Relaxed structures from a DFT study of these cases:
- bis(ethylcyclopentadienyl)ruthenium adsorbed on a full inhibitor layer of N,N-dimethylaniline (bound by PhNMe2 → C8H10N* + ½ H2; 1.9 per nm²) on bare Ru(0001)
- the reaction Ru(EtCp)2 → C14H17Ru* + H* (by C-H scission; Ru(EtCp)2 = bis(ethylcyclopentadienyl)ruthenium) at a full inhibitor layer of N,N-dimethylaniline (bound by PhNMe2 → C8H10N* + ½ H2; 1.9 per nm²) on bare Ru(0001)
- the reaction [C8H10N]* + Ru(EtCp)2 → EtCp* + [C8H10N]Ru(EtCp)* (Ru(EtCp)2 = bis(ethylcyclopentadienyl)ruthenium) at a full inhibitor layer of N,N-dimethylaniline (bound by PhNMe2 → C8H10N* + ½ H2; 1.9 per nm²) on bare Ru(0001)
- bis(ethylcyclopentadienyl)ruthenium adsorbed on a full inhibitor layer of N,N-dimethylaniline (bound by PhNMe2 → C8H10N* + ½ H2; 1.9 per nm²), less one molecule per cell, on bare Ru(0001)
- the reaction Ru(EtCp)2 → C14H17Ru* + H* (by C-H scission; Ru(EtCp)2 = bis(ethylcyclopentadienyl)ruthenium) at a full inhibitor layer of N,N-dimethylaniline (bound by PhNMe2 → C8H10N* + ½ H2; 1.9 per nm²), less one molecule per cell, on bare Ru(0001)

They can include metastable forms and reference structures, such as a clean host or a free molecule. Learned potentials proposed many of the starting structures, and made any amorphous part.

A slab (C30H38N2Ru101), relaxed in r2SCAN+rVV10 with the first 50 atoms held:
171
Lattice="13.485 0 0 -6.7425 11.6784 0 0 0 27.5" pbc="T T F"
Ru 0 1.557 6
Ru 2.697 1.557 6
Ru 5.394 1.557 6
Ru 8.091 1.557 6
Ru 10.788 1.557 6
Ru -1.349 3.893 6
Ru 1.348 3.893 6
Ru 4.045 3.893 6
Ru 6.742 3.893 6
Ru 9.439 3.893 6
Ru -2.697 6.229 6
Ru 0 6.229 6
Ru 2.697 6.229 6
Ru 5.394 6.229 6
Ru 8.091 6.229 6
Ru -4.046 8.564 6
Ru -1.349 8.564 6
Ru 1.348 8.564 6
Ru 4.045 8.564 6
Ru 6.742 8.564 6
Ru -5.394 10.9 6
Ru -2.697 10.9 6
Ru 0 10.9 6
Ru 2.697 10.9 6
Ru 5.394 10.9 6
Ru 1.348 0.779 8.126
Ru 4.045 0.779 8.126
Ru 6.742 0.779 8.126
Ru 9.439 0.779 8.126
Ru 12.136 0.779 8.126
Ru 0 3.114 8.126
Ru 2.697 3.114 8.126
Ru 5.394 3.114 8.126
Ru 8.091 3.114 8.126
Ru 10.788 3.114 8.126
Ru -1.349 5.45 8.126
Ru 1.348 5.45 8.126
Ru 4.045 5.45 8.126
Ru 6.742 5.45 8.126
Ru 9.439 5.45 8.126
Ru -2.697 7.786 8.126
Ru 0 7.786 8.126
Ru 2.697 7.786 8.126
Ru 5.394 7.786 8.126
Ru 8.091 7.786 8.126
Ru -4.046 10.121 8.126
Ru -1.349 10.121 8.126
Ru 1.348 10.121 8.126
Ru 4.045 10.121 8.126
Ru 6.742 10.121 8.126
Ru 8.095 1.531 10.204
Ru 0.009 1.561 10.24
Ru 2.713 1.567 10.241
Ru 5.398 1.556 10.25
Ru 1.342 3.901 10.245
Ru 6.75 3.909 10.245
Ru 9.444 3.891 10.231
Ru 5.395 6.226 10.224
Ru 8.074 6.221 10.244
Ru -4.043 8.553 10.224
Ru 1.344 8.57 10.246
Ru 4.051 8.562 10.238
Ru 0.002 10.896 10.237
Ru 2.701 10.893 10.248
Ru 5.401 10.909 10.247
Ru 10.785 1.562 10.262
Ru -1.352 3.893 10.267
Ru 4.053 3.891 10.256
Ru -2.692 6.224 10.251
Ru -0.004 6.221 10.28
Ru 2.693 6.226 10.25
Ru -1.355 8.554 10.264
Ru 6.739 8.551 10.256
Ru -5.384 10.904 10.251
Ru -2.697 10.898 10.257
Ru 1.337 0.768 12.316
Ru 6.767 0.824 12.265
Ru 9.439 0.814 12.285
Ru 12.1 0.813 12.283
Ru 5.434 3.134 12.278
Ru 8.066 3.098 12.279
Ru 10.757 3.083 12.304
Ru 1.363 5.43 12.286
Ru 6.757 5.418 12.342
Ru 4.105 5.462 12.273
Ru -2.739 7.793 12.299
Ru 2.735 7.759 12.301
Ru 8.105 7.805 12.282
Ru -4.027 10.136 12.32
Ru -1.319 10.144 12.269
Ru 4.115 10.146 12.311
Ru 6.778 10.105 12.265
Ru 4.102 0.726 12.36
Ru -0.021 3.123 12.411
Ru 2.761 3.191 12.384
Ru -1.401 5.423 12.382
Ru 9.389 5.448 12.415
Ru 5.417 7.812 12.355
Ru 1.323 10.187 12.406
Ru 0.052 7.8 12.454
H -1.346 7.023 13.241
C 5.325 8.605 14.341
C 2.493 1.301 14.374
C 2.979 2.665 14.448
C 2.057 3.747 14.446
C 9.983 5.693 14.41
C 2.922 9.201 14.402
N 4.273 9.648 14.444
C -3.699 10.58 14.363
N 3.507 0.296 14.521
C 1.098 1.019 14.462
C 0.163 2.14 14.486
C 0.628 3.486 14.496
Ru 8.448 4.262 14.462
C 1.186 7.437 14.493
C 2.592 7.807 14.452
H 8.487 8.407 14.467
C 0.525 9.812 14.5
C 1.891 10.21 14.49
H -1.91 4.14 14.578
C 0.162 8.417 14.569
H 6.257 9.11 14.62
H 3.987 2.838 14.799
H 2.414 4.704 14.815
C -2.17 5.179 14.754
H 0.947 6.44 14.845
H -2.903 9.939 14.755
H -0.201 10.544 14.832
H 2.15 11.201 14.83
H 0.781 0.077 14.89
H -0.83 1.937 14.878
H 6.281 2.33 14.932
H 0.008 4.25 14.937
H 3.314 7.111 14.863
H -0.785 8.155 15.02
H -4.582 10.409 14.988
H 5.04 4.901 15.065
H 7.704 6.991 15.135
H 5.168 7.808 15.08
C -3.678 6.887 15.224
C 8.541 7.676 15.307
H 5.614 10.983 15.296
H 3.964 11.572 15.287
C 4.577 10.687 15.441
H 8.786 1.557 15.463
C 7.003 2.901 15.5
H -1.608 11.436 15.725
C 4.29 0.44 15.764
C 8.341 2.493 15.76
C -1.656 5.963 15.796
H 4.665 1.448 15.899
C 6.822 4.229 16.009
C 5.554 5.016 16.029
H 5.803 6.078 16.115
C -2.572 7.003 16.067
H -0.739 5.79 16.346
C 8.99 3.548 16.473
H 4.441 10.295 16.456
H 3.657 0.174 16.62
C 8.045 4.602 16.64
C 8.345 8.426 16.621
H 7.41 8.992 16.614
H 10.015 3.556 16.812
H -2.438 7.754 16.837
H -4.328 9.128 16.812
H 4.346 3.56 17.11
H 8.237 5.55 17.117
C 4.638 4.609 17.186
H 3.725 5.21 17.187
H 8.307 7.733 17.466
H 5.137 4.747 18.147
